Relaxed structures from a DFT study of these cases:
- methoxo(methyl)bis(methylcyclopentadienyl)hafnium adsorbed on a full inhibitor layer of bis(dimethylamino)dimethylsilane (bound by SiMe2(NMe2)2 + H* → SiC4H12N* + C2H7N; 1.7 per nm²) on amorphous HfO2 with 6.7 OH per nm²
- the reaction O-H* + Hf(MeCp)2Me(OMe) → O-Hf(MeCp)2Me* + MeOH (Hf(MeCp)2Me(OMe) = methoxo(methyl)bis(methylcyclopentadienyl)hafnium) at a full inhibitor layer of bis(dimethylamino)dimethylsilane (bound by SiMe2(NMe2)2 + H* → SiC4H12N* + C2H7N; 1.7 per nm²) on amorphous HfO2 with 6.7 OH per nm²
- the reaction O-H* + Hf(MeCp)2Me(OMe) → O-Hf(MeCp)2(OMe)* + CH4 (Hf(MeCp)2Me(OMe) = methoxo(methyl)bis(methylcyclopentadienyl)hafnium) at a full inhibitor layer of bis(dimethylamino)dimethylsilane (bound by SiMe2(NMe2)2 + H* → SiC4H12N* + C2H7N; 1.7 per nm²) on amorphous HfO2 with 6.7 OH per nm²
- the reaction O-[C4H12NSi]* + Hf(MeCp)2Me(OMe) → O-Hf(MeCp)2(OMe)* + [C4H12NSi]Me (Hf(MeCp)2Me(OMe) = methoxo(methyl)bis(methylcyclopentadienyl)hafnium) at a full inhibitor layer of bis(dimethylamino)dimethylsilane (bound by SiMe2(NMe2)2 + H* → SiC4H12N* + C2H7N; 1.7 per nm²) on amorphous HfO2 with 6.7 OH per nm²
- methoxo(methyl)bis(methylcyclopentadienyl)hafnium adsorbed on a full inhibitor layer of bis(dimethylamino)dimethylsilane (bound by SiMe2(NMe2)2 + H* → SiC4H12N* + C2H7N; 1.7 per nm²), less one molecule per cell, on amorphous HfO2 with 6.7 OH per nm²
- the reaction O-H* + Hf(MeCp)2Me(OMe) → O-Hf(MeCp)2Me* + MeOH (Hf(MeCp)2Me(OMe) = methoxo(methyl)bis(methylcyclopentadienyl)hafnium) at a full inhibitor layer of bis(dimethylamino)dimethylsilane (bound by SiMe2(NMe2)2 + H* → SiC4H12N* + C2H7N; 1.7 per nm²), less one molecule per cell, on amorphous HfO2 with 6.7 OH per nm²
- the reaction O-H* + Hf(MeCp)2Me(OMe) → O-Hf(MeCp)2(OMe)* + CH4 (Hf(MeCp)2Me(OMe) = methoxo(methyl)bis(methylcyclopentadienyl)hafnium) at a full inhibitor layer of bis(dimethylamino)dimethylsilane (bound by SiMe2(NMe2)2 + H* → SiC4H12N* + C2H7N; 1.7 per nm²), less one molecule per cell, on amorphous HfO2 with 6.7 OH per nm²
- the reaction O-[C4H12NSi]* + Hf(MeCp)2Me(OMe) → O-Hf(MeCp)2(OMe)* + [C4H12NSi]Me (Hf(MeCp)2Me(OMe) = methoxo(methyl)bis(methylcyclopentadienyl)hafnium) at a full inhibitor layer of bis(dimethylamino)dimethylsilane (bound by SiMe2(NMe2)2 + H* → SiC4H12N* + C2H7N; 1.7 per nm²), less one molecule per cell, on amorphous HfO2 with 6.7 OH per nm²

They can include metastable forms and reference structures, such as a clean host or a free molecule. Learned potentials proposed many of the starting structures, and made any amorphous part.

A slab (C4H25Hf28NO63Si), relaxed in r2SCAN+rVV10 with the first 49 atoms held:
122
Lattice="11.0452 0 0 -0.3012 10.8186 0 0 0 30" pbc="T T F"
H 3.936 6.808 6
O 4.147 7.473 6.655
H 0.503 1.544 7.021
H 2.618 3.776 7.005
O 1.034 0.885 7.479
O 1.971 3.436 7.627
H 6.892 8.544 7.691
O 1.544 9.102 7.87
O 9.528 8.735 8.066
Hf 3.057 7.979 8.209
H 4.377 10.627 8.22
O 2.018 6.307 8.3
O 4.565 9.685 8.312
O 6.901 8.257 8.61
Hf -0.088 9.996 8.559
O 10.165 4.413 8.75
Hf 2.333 1.742 8.914
O 4.261 1.958 8.916
Hf 1.026 4.792 8.981
H 6.879 6.044 8.958
O 9.872 0.572 9.287
O 6.962 5.309 9.578
O 7.571 2.533 9.751
Hf 8.725 8.243 9.782
O 1.72 0.124 9.932
Hf 5.617 9.168 10.042
O 1.548 3.061 10.13
Hf 8.717 4.309 10.109
O 3.958 7.954 10.117
Hf 5.618 2.347 10.356
O 9.403 6.454 10.389
O 10.53 9.066 10.431
O 5.564 0.263 10.567
Hf 8.797 1.012 10.78
O 7.66 9.826 10.836
O 0.983 5.385 10.872
O 5.046 4.194 10.951
O 6.887 7.56 10.973
O 9.74 2.813 11.216
Hf 6.206 5.764 11.69
O 1.466 8.172 11.661
Hf 0.733 10.249 11.7
Hf -0.152 6.857 11.828
Hf 0.517 3.438 11.92
O 7.726 4.499 11.956
O 4.279 2.079 12.061
O 6.846 1.814 12.203
Hf 3.387 7.977 12.179
O 5.192 9.052 12.168
O 9.958 0.164 12.263
O 0.983 1.479 12.341
O 4.174 6.114 12.333
O 2.795 10.178 12.548
Hf 5.154 0.3 12.636
O 10.296 5.039 12.596
Hf 7.387 8.7 12.741
Hf 4.03 3.996 12.779
O 9.411 8.092 12.795
O 2.085 3.892 13.155
O 6.738 6.89 13.464
O 6.695 10.461 13.484
Hf 7.485 3.129 13.605
O 5.785 4.26 13.604
O 0.454 9.905 13.73
O 0.397 6.868 13.92
Hf 10.791 1.062 13.99
O -0.07 3.155 14.223
O 3.019 8.11 14.244
O 8.864 1.729 14.263
O 4.441 0.136 14.53
Hf 10.23 5.154 14.581
O 8.285 4.704 14.809
Hf 10.164 8.599 14.755
O 7.943 8.766 14.836
Hf 2.257 10.087 14.759
H 5.794 4.899 14.9
O 3.207 5.204 15.02
Hf 7.912 0.134 15.137
O 1.569 1.225 15.072
O 6.568 1.873 15.084
Hf 1.864 3.324 15.147
O 3.896 2.856 15.215
Hf 7.432 6.705 15.367
Hf 1.934 6.8 15.375
O 9.629 10.521 15.395
O 9.469 6.841 15.623
O 0.749 5.045 15.824
O 5.874 5.338 15.825
O 0.997 8.618 15.864
Hf 4.927 1.354 16.081
O 3.116 10.7 16.708
O 6.253 10.728 16.715
Hf 4.204 4.66 16.792
O 6.678 7.641 16.974
H 6.151 9.806 17.016
O 2.367 3.578 17.232
O 2.965 6.446 17.18
H 2.504 10.787 17.443
H 7.547 4.534 17.515
H 6.084 7.129 17.54
O 5.047 2.815 17.557
H 1.69 4.162 17.594
H 8.234 2.947 17.825
H 3.149 6.944 17.979
H 5.73 2.99 18.286
C 7.934 3.886 18.303
O 5.029 5.451 18.481
H 8.828 4.349 18.743
N 6.889 3.632 19.296
H 7.657 6.784 19.399
H 7.648 1.748 19.826
Si 5.928 5.045 19.766
C 7.044 6.457 20.243
C 7.342 2.683 20.307
H 6.461 7.322 20.57
H 8.202 3.058 20.879
H 4.276 3.625 20.939
H 6.537 2.456 21.004
H 7.712 6.179 21.062
C 4.844 4.525 21.188
H 4.122 5.319 21.396
H 5.401 4.337 22.108

A slab (C18H45Hf29NO64Si), relaxed in r2SCAN+rVV10 with the first 49 atoms held:
158
Lattice="11.0452 0 0 -0.3012 10.8186 0 0 0 30" pbc="T T F"
H 3.936 6.808 6
O 4.147 7.473 6.655
H 0.503 1.544 7.021
H 2.618 3.776 7.005
O 1.034 0.885 7.479
O 1.971 3.436 7.627
H 6.892 8.544 7.691
O 1.544 9.102 7.87
O 9.528 8.735 8.066
Hf 3.057 7.979 8.209
H 4.377 10.627 8.22
O 2.018 6.307 8.3
O 4.565 9.685 8.312
O 6.901 8.257 8.61
Hf -0.088 9.996 8.559
O 10.165 4.413 8.75
Hf 2.333 1.742 8.914
O 4.261 1.958 8.916
Hf 1.026 4.792 8.981
H 6.879 6.044 8.958
O 9.872 0.572 9.287
O 6.962 5.309 9.578
O 7.571 2.533 9.751
Hf 8.725 8.243 9.782
O 1.72 0.124 9.932
Hf 5.617 9.168 10.042
O 1.548 3.061 10.13
Hf 8.717 4.309 10.109
O 3.958 7.954 10.117
Hf 5.618 2.347 10.356
O 9.403 6.454 10.389
O 10.53 9.066 10.431
O 5.564 0.263 10.567
Hf 8.797 1.012 10.78
O 7.66 9.826 10.836
O 0.983 5.385 10.872
O 5.046 4.194 10.951
O 6.887 7.56 10.973
O 9.74 2.813 11.216
Hf 6.206 5.764 11.69
O 1.466 8.172 11.661
Hf 0.733 10.249 11.7
Hf -0.152 6.857 11.828
Hf 0.517 3.438 11.92
O 7.726 4.499 11.956
O 4.279 2.079 12.061
O 6.846 1.814 12.203
Hf 3.387 7.977 12.179
O 5.192 9.052 12.168
O 9.985 0.157 12.258
O 1.005 1.482 12.354
O 4.172 6.127 12.351
O 2.792 10.2 12.546
Hf 5.173 0.311 12.624
O 10.286 5.045 12.589
Hf 7.377 8.706 12.734
Hf 4.037 3.955 12.827
O 9.404 8.108 12.789
O 2.065 4 13.149
O 6.731 6.904 13.458
O 6.71 10.473 13.472
Hf 7.475 3.146 13.605
O 5.801 4.308 13.611
O 0.477 9.866 13.78
O 0.363 6.896 13.928
Hf 10.789 1.055 13.994
O -0.065 3.148 14.186
O 2.983 8.151 14.248
O 8.866 1.738 14.262
O 4.487 0.119 14.507
Hf 10.216 5.141 14.567
Hf 10.117 8.594 14.736
Hf 2.322 10.13 14.749
O 8.271 4.699 14.829
O 7.942 8.773 14.825
O 3.843 2.753 14.873
H 5.699 4.94 14.966
Hf 7.9 0.156 15.134
O 1.541 1.228 15.086
O 6.556 1.904 15.052
Hf 1.882 3.3 15.103
O 3.261 5.224 15.066
Hf 1.956 6.746 15.319
Hf 7.395 6.7 15.357
O 9.618 10.521 15.392
O 9.434 6.835 15.575
O 0.741 5.017 15.794
O 5.793 5.429 15.855
Hf 4.877 1.458 16.017
O 1.015 8.5 16.11
O 3.135 10.787 16.636
O 6.529 0.002 16.688
Hf 4.108 4.98 16.956
O 6.716 7.681 16.963
H 6.096 9.931 17.056
O 2.427 3.631 17.189
O 2.738 6.655 17.227
O 4.997 3.054 17.386
H 7.417 4.602 17.376
H 10.059 6.518 17.427
H 2.567 10.644 17.43
H 1.666 4.169 17.454
H 6.173 7.23 17.625
H 8.185 3.055 17.681
H 9.814 9.852 17.906
H 8.464 8.706 17.967
H 5.663 3.131 18.131
C 7.895 4.003 18.152
H 4.635 8.845 18.164
Hf 1.56 8.08 18.32
C 10.477 6.818 18.371
H 1.2 1.197 18.526
H 8.808 4.509 18.497
C 9.292 9.13 18.54
O 1.396 10.026 18.476
O 5.078 5.61 18.577
H 5.858 0.653 18.889
H 0.705 5.079 18.955
C 10.204 8.047 19.028
H 4.214 1.288 19.06
C 4.172 8.988 19.133
C 1.269 0.33 19.195
N 6.949 3.755 19.242
C 0.326 6.067 19.168
H 7.792 6.873 19.374
H 8.862 9.676 19.383
C 4.989 0.684 19.549
H 0.285 0.158 19.646
H 3.575 6.925 19.705
H 7.872 1.952 19.815
Si 6.051 5.175 19.812
C 3.39 7.988 19.827
H 2.257 3.209 19.912
C 4.186 10.145 19.902
H 1.981 0.554 19.994
C 7.186 6.58 20.233
C -0.081 8.052 20.22
C 7.578 2.91 20.256
C 0.632 6.83 20.309
H 5.276 1.234 20.448
H 6.6 7.452 20.538
H 0.669 2.961 20.676
H 8.481 3.377 20.676
C 1.713 3.211 20.856
H -0.028 8.862 20.932
H 7.87 6.324 21.047
H 6.887 2.705 21.072
H 4.495 3.724 21.092
H 1.295 6.537 21.105
C 3.023 8.581 21.087
C 3.492 9.875 21.115
H 1.778 4.194 21.318
C 5.051 4.644 21.287
H 2.152 2.472 21.524
H 4.33 5.43 21.526
H 2.484 8.092 21.886
H 3.342 10.594 21.912
H 5.669 4.491 22.174

A slab (C17H41Hf29NO64Si), relaxed in r2SCAN+rVV10 with the first 49 atoms held:
153
Lattice="11.0452 0 0 -0.3012 10.8186 0 0 0 30" pbc="T T F"
H 3.936 6.808 6
O 4.147 7.473 6.655
H 0.503 1.544 7.021
H 2.618 3.776 7.005
O 1.034 0.885 7.479
O 1.971 3.436 7.627
H 6.892 8.544 7.691
O 1.544 9.102 7.87
O 9.528 8.735 8.066
Hf 3.057 7.979 8.209
H 4.377 10.627 8.22
O 2.018 6.307 8.3
O 4.565 9.685 8.312
O 6.901 8.257 8.61
Hf -0.088 9.996 8.559
O 10.165 4.413 8.75
Hf 2.333 1.742 8.914
O 4.261 1.958 8.916
Hf 1.026 4.792 8.981
H 6.879 6.044 8.958
O 9.872 0.572 9.287
O 6.962 5.309 9.578
O 7.571 2.533 9.751
Hf 8.725 8.243 9.782
O 1.72 0.124 9.932
Hf 5.617 9.168 10.042
O 1.548 3.061 10.13
Hf 8.717 4.309 10.109
O 3.958 7.954 10.117
Hf 5.618 2.347 10.356
O 9.403 6.454 10.389
O 10.53 9.066 10.431
O 5.564 0.263 10.567
Hf 8.797 1.012 10.78
O 7.66 9.826 10.836
O 0.983 5.385 10.872
O 5.046 4.194 10.951
O 6.887 7.56 10.973
O 9.74 2.813 11.216
Hf 6.206 5.764 11.69
O 1.466 8.172 11.661
Hf 0.733 10.249 11.7
Hf -0.152 6.857 11.828
Hf 0.517 3.438 11.92
O 7.726 4.499 11.956
O 4.279 2.079 12.061
O 6.846 1.814 12.203
Hf 3.387 7.977 12.179
O 5.192 9.052 12.168
O 9.983 0.156 12.258
O 1.005 1.477 12.352
O 4.171 6.129 12.351
Hf 5.189 0.314 12.624
O 10.276 5.039 12.574
O 2.794 10.206 12.551
Hf 7.386 8.698 12.739
Hf 4.041 3.954 12.826
O 9.405 8.104 12.791
O 2.069 3.999 13.145
O 6.741 6.9 13.466
O 6.715 10.467 13.478
Hf 7.472 3.149 13.611
O 5.8 4.309 13.617
O 0.477 9.865 13.777
O 0.364 6.882 13.91
Hf 10.782 1.049 13.99
O -0.069 3.14 14.167
O 8.861 1.731 14.266
O 2.974 8.163 14.252
O 4.49 0.142 14.506
Hf 10.208 5.135 14.547
Hf 2.331 10.148 14.722
O 8.269 4.692 14.837
Hf 10.132 8.587 14.757
O 7.946 8.77 14.836
O 3.843 2.755 14.876
H 5.699 4.971 14.978
Hf 7.901 0.15 15.143
O 1.539 1.226 15.081
O 6.557 1.905 15.061
Hf 1.881 3.296 15.093
O 3.266 5.23 15.057
Hf 1.948 6.74 15.3
Hf 7.41 6.714 15.38
O 9.62 10.517 15.407
O 9.447 6.823 15.579
O 0.745 4.998 15.757
O 5.789 5.462 15.863
Hf 4.882 1.471 16.027
O 0.932 8.448 16.091
O 3.132 10.77 16.629
O 6.527 0.004 16.698
Hf 4.094 4.999 16.949
O 6.787 7.686 17.016
H 6.1 9.936 17.075
O 2.421 3.634 17.181
O 2.694 6.664 17.215
H 10.421 5.95 17.325
O 5 3.088 17.373
H 2.604 10.624 17.44
H 1.654 4.156 17.457
H 7.428 4.717 17.529
H 0.959 1.007 17.71
H 6.222 7.245 17.664
H 8.171 3.15 17.816
H 5.641 3.171 18.146
H 9.35 8.258 18.151
H 4.512 8.834 18.207
C 7.848 4.078 18.306
C 10.613 6.423 18.266
Hf 1.44 8.044 18.287
H 10.677 0.062 18.406
O 1.185 9.971 18.412
C 0.696 0.303 18.509
O 5.022 5.667 18.578
H 8.732 4.566 18.737
C 10.067 7.658 18.698
H 5.602 0.683 18.788
H 3.957 1.332 18.969
C 3.993 9.014 19.141
N 6.828 3.784 19.316
H 1.012 5.041 19.263
C 0.425 5.949 19.277
C 4.74 0.737 19.456
H 0.858 0.79 19.477
H 7.653 6.904 19.64
H 3.413 6.962 19.779
H 7.684 1.944 19.877
Si 5.89 5.184 19.87
C 3.222 8.029 19.863
C 3.942 10.209 19.852
C 10.576 7.946 19.987
H 5.046 1.311 20.334
C 7.384 2.894 20.332
C 0.409 6.887 20.33
H 9.539 9.784 20.349
C 6.985 6.571 20.438
H 6.37 7.427 20.733
H 8.272 3.328 20.814
H 4.167 3.731 20.901
C 10.225 9.107 20.857
C 3.21 9.985 21.047
H 6.647 2.677 21.103
C 2.791 8.672 21.075
C 4.752 4.598 21.221
H 0.069 9.667 21.153
H 7.604 6.282 21.292
H 0.952 6.794 21.255
H 4.055 5.403 21.467
H 9.731 8.757 21.767
H 3 10.74 21.794
H 2.251 8.207 21.886
H 5.277 4.335 22.141

A slab (C18H45Hf29NO64Si), relaxed in r2SCAN+rVV10 with the first 49 atoms held:
158
Lattice="11.0452 0 0 -0.3012 10.8186 0 0 0 30" pbc="T T F"
H 3.936 6.808 6
O 4.147 7.473 6.655
H 0.503 1.544 7.021
H 2.618 3.776 7.005
O 1.034 0.885 7.479
O 1.971 3.436 7.627
H 6.892 8.544 7.691
O 1.544 9.102 7.87
O 9.528 8.735 8.066
Hf 3.057 7.979 8.209
H 4.377 10.627 8.22
O 2.018 6.307 8.3
O 4.565 9.685 8.312
O 6.901 8.257 8.61
Hf -0.088 9.996 8.559
O 10.165 4.413 8.75
Hf 2.333 1.742 8.914
O 4.261 1.958 8.916
Hf 1.026 4.792 8.981
H 6.879 6.044 8.958
O 9.872 0.572 9.287
O 6.962 5.309 9.578
O 7.571 2.533 9.751
Hf 8.725 8.243 9.782
O 1.72 0.124 9.932
Hf 5.617 9.168 10.042
O 1.548 3.061 10.13
Hf 8.717 4.309 10.109
O 3.958 7.954 10.117
Hf 5.618 2.347 10.356
O 9.403 6.454 10.389
O 10.53 9.066 10.431
O 5.564 0.263 10.567
Hf 8.797 1.012 10.78
O 7.66 9.826 10.836
O 0.983 5.385 10.872
O 5.046 4.194 10.951
O 6.887 7.56 10.973
O 9.74 2.813 11.216
Hf 6.206 5.764 11.69
O 1.466 8.172 11.661
Hf 0.733 10.249 11.7
Hf -0.152 6.857 11.828
Hf 0.517 3.438 11.92
O 7.726 4.499 11.956
O 4.279 2.079 12.061
O 6.846 1.814 12.203
Hf 3.387 7.977 12.179
O 5.192 9.052 12.168
O 9.963 0.172 12.262
O 0.994 1.486 12.348
O 4.177 6.119 12.34
Hf 5.155 0.298 12.637
O 10.289 5.041 12.59
O 2.79 10.186 12.553
Hf 7.386 8.696 12.742
Hf 4.041 3.975 12.813
O 9.411 8.096 12.799
O 2.079 3.967 13.159
O 6.743 6.893 13.465
O 6.704 10.463 13.474
Hf 7.488 3.14 13.581
O 5.805 4.292 13.611
O 0.448 9.911 13.732
O 0.39 6.864 13.92
Hf 10.783 1.066 13.992
O -0.066 3.155 14.196
O 3.008 8.119 14.248
O 8.857 1.74 14.28
O 4.465 0.073 14.541
Hf 10.236 5.149 14.575
O 8.29 4.717 14.792
Hf 10.157 8.609 14.757
O 7.94 8.767 14.843
Hf 2.251 10.078 14.765
H 5.796 4.888 14.949
O 6.53 1.875 15.014
O 3.876 2.814 14.988
Hf 7.897 0.142 15.135
O 1.545 1.233 15.088
Hf 1.874 3.318 15.12
O 3.253 5.263 15.072
Hf 7.452 6.696 15.367
Hf 1.913 6.798 15.367
O 9.616 10.529 15.402
O 9.487 6.842 15.623
O 0.756 5.007 15.82
O 5.896 5.338 15.867
O 0.988 8.634 15.865
Hf 4.88 1.414 15.997
H 7.763 3.31 16.725
O 3.092 10.78 16.703
O 6.231 10.815 16.719
Hf 4.197 4.847 16.884
H 9.49 3.076 17.018
O 6.747 7.599 17.007
H 6.105 9.928 17.093
O 2.49 3.527 17.195
O 2.785 6.484 17.223
H 2.763 0.103 17.417
H 8.344 1.764 17.376
C 8.48 2.851 17.405
O 5.118 2.941 17.48
H 1.772 4.016 17.619
H 6.177 7.063 17.578
H 5.907 3.034 18.033
H 4.542 8.637 18.042
H 7.635 5.248 18.227
H 2.552 6.665 18.154
H 9.396 5.122 18.421
H 10.818 1.295 18.467
O 4.936 5.654 18.542
H 1.926 8.896 18.646
N 8.285 3.324 18.769
C 8.427 4.774 18.819
C 4.639 8.631 19.118
H 7.946 0.242 19.157
H 0.354 2.802 19.175
H 0.73 5.297 19.182
C 10.822 1.896 19.382
H 6.798 8.169 19.438
H 3.718 2.781 19.505
C 2.178 9.213 19.661
H 2.039 10.299 19.714
H 8.326 5.138 19.843
O 2.406 6.251 19.886
C 5.824 8.366 19.862
Si 9.082 2.309 19.955
C 3.581 8.856 20.021
C 8.092 0.737 20.121
H 0.32 1.331 20.145
C 1.148 5.698 20.117
H 6.211 3.814 20.298
Hf 4.349 6.375 20.268
H 1.461 8.76 20.347
H 7.1 0.932 20.537
H 0.444 6.456 20.484
C 3.436 2.89 20.554
H 2.36 3.061 20.598
H 8.597 0.025 20.779
H 1.186 4.883 20.849
H 3.634 1.934 21.049
C 5.565 4.284 21.028
C 4.199 3.986 21.224
C 5.488 8.419 21.229
C 4.099 8.687 21.331
H 9.777 4.12 21.523
C 9.168 3.215 21.586
C 5.928 5.346 21.889
H 8.178 3.494 21.952
H 6.908 5.793 21.97
H 6.166 8.269 22.055
C 3.721 4.87 22.229
H 3.532 8.779 22.247
H 9.624 2.566 22.338
H 2.709 4.902 22.606
C 4.782 5.698 22.649
H 4.726 6.473 23.398

A slab (C13H30Hf29O64), relaxed in r2SCAN+rVV10 with the first 49 atoms held:
136
Lattice="11.0452 0 0 -0.3012 10.8186 0 0 0 30" pbc="T T F"
H 3.936 6.808 6
O 4.147 7.473 6.655
H 0.503 1.544 7.021
H 2.618 3.776 7.005
O 1.034 0.885 7.479
O 1.971 3.436 7.627
H 6.892 8.544 7.691
O 1.544 9.102 7.87
O 9.528 8.735 8.066
Hf 3.057 7.979 8.209
H 4.377 10.627 8.22
O 2.018 6.307 8.3
O 4.565 9.685 8.312
O 6.901 8.257 8.61
Hf -0.088 9.996 8.559
O 10.165 4.413 8.75
Hf 2.333 1.742 8.914
O 4.261 1.958 8.916
Hf 1.026 4.792 8.981
H 6.879 6.044 8.958
O 9.872 0.572 9.287
O 6.962 5.309 9.578
O 7.571 2.533 9.751
Hf 8.725 8.243 9.782
O 1.72 0.124 9.932
Hf 5.617 9.168 10.042
O 1.548 3.061 10.13
Hf 8.717 4.309 10.109
O 3.958 7.954 10.117
Hf 5.618 2.347 10.356
O 9.403 6.454 10.389
O 10.53 9.066 10.431
O 5.564 0.263 10.567
Hf 8.797 1.012 10.78
O 7.66 9.826 10.836
O 0.983 5.385 10.872
O 5.046 4.194 10.951
O 6.887 7.56 10.973
O 9.74 2.813 11.216
Hf 6.206 5.764 11.69
O 1.466 8.172 11.661
Hf 0.733 10.249 11.7
Hf -0.152 6.857 11.828
Hf 0.517 3.438 11.92
O 7.726 4.499 11.956
O 4.279 2.079 12.061
O 6.846 1.814 12.203
Hf 3.387 7.977 12.179
O 5.192 9.052 12.168
O 9.968 0.174 12.258
O 0.999 1.488 12.349
O 4.179 6.122 12.34
Hf 5.159 0.299 12.632
O 10.284 5.042 12.59
O 2.789 10.188 12.555
Hf 7.382 8.692 12.748
Hf 4.042 3.969 12.817
O 9.409 8.102 12.799
O 2.075 3.99 13.153
O 6.748 6.889 13.469
O 6.703 10.463 13.485
Hf 7.49 3.146 13.587
O 5.809 4.299 13.61
O 0.447 9.913 13.73
O 0.39 6.866 13.916
Hf 10.78 1.064 13.988
O -0.066 3.153 14.187
O 3.009 8.124 14.249
O 8.855 1.734 14.28
O 4.474 0.067 14.537
Hf 10.239 5.147 14.574
O 8.298 4.699 14.826
Hf 10.153 8.61 14.754
Hf 2.251 10.079 14.758
O 3.864 2.802 14.909
O 7.934 8.762 14.854
O 6.538 1.896 15.033
H 5.784 4.896 14.952
Hf 7.895 0.145 15.146
O 1.539 1.235 15.092
Hf 1.874 3.317 15.103
O 3.258 5.277 15.076
Hf 7.463 6.687 15.378
Hf 1.907 6.804 15.361
O 9.612 10.527 15.396
O 9.497 6.84 15.618
O 0.761 5.004 15.812
O 5.883 5.349 15.868
O 0.986 8.64 15.859
Hf 4.864 1.432 15.967
O 6.533 0.056 16.738
O 3.094 10.79 16.694
Hf 4.182 4.899 16.89
O 6.814 7.544 17.057
O 2.514 3.529 17.174
O 2.763 6.511 17.225
H 6.104 10.023 17.179
H 2.763 0.107 17.405
O 5.09 2.98 17.448
H 1.793 4.002 17.61
H 6.244 7.006 17.626
H 5.979 3.115 17.791
H 4.557 8.663 18.008
H 2.505 6.653 18.16
O 4.932 5.702 18.552
H 1.911 8.919 18.611
C 4.643 8.685 19.085
H 6.796 8.223 19.431
H 3.781 2.81 19.572
H 0.37 6.313 19.57
C 2.182 9.297 19.599
H 2.078 10.388 19.579
O 2.401 6.302 19.846
C 5.821 8.433 19.845
C 3.578 8.928 19.975
Hf 4.345 6.454 20.26
H 1.456 8.925 20.322
H 2.318 3.312 20.423
H 6.165 3.872 20.379
C 1.112 6.113 20.351
C 3.363 3.027 20.556
H 0.967 5.084 20.703
H 3.378 2.101 21.139
C 5.515 4.366 21.086
H 0.905 6.785 21.193
C 5.473 8.509 21.208
C 4.141 4.094 21.254
C 4.084 8.781 21.292
C 5.88 5.435 21.939
H 6.866 5.864 22.034
H 6.143 8.372 22.043
C 3.657 4.999 22.238
H 3.509 8.895 22.201
H 2.637 5.054 22.589
C 4.724 5.813 22.67
H 4.665 6.6 23.405
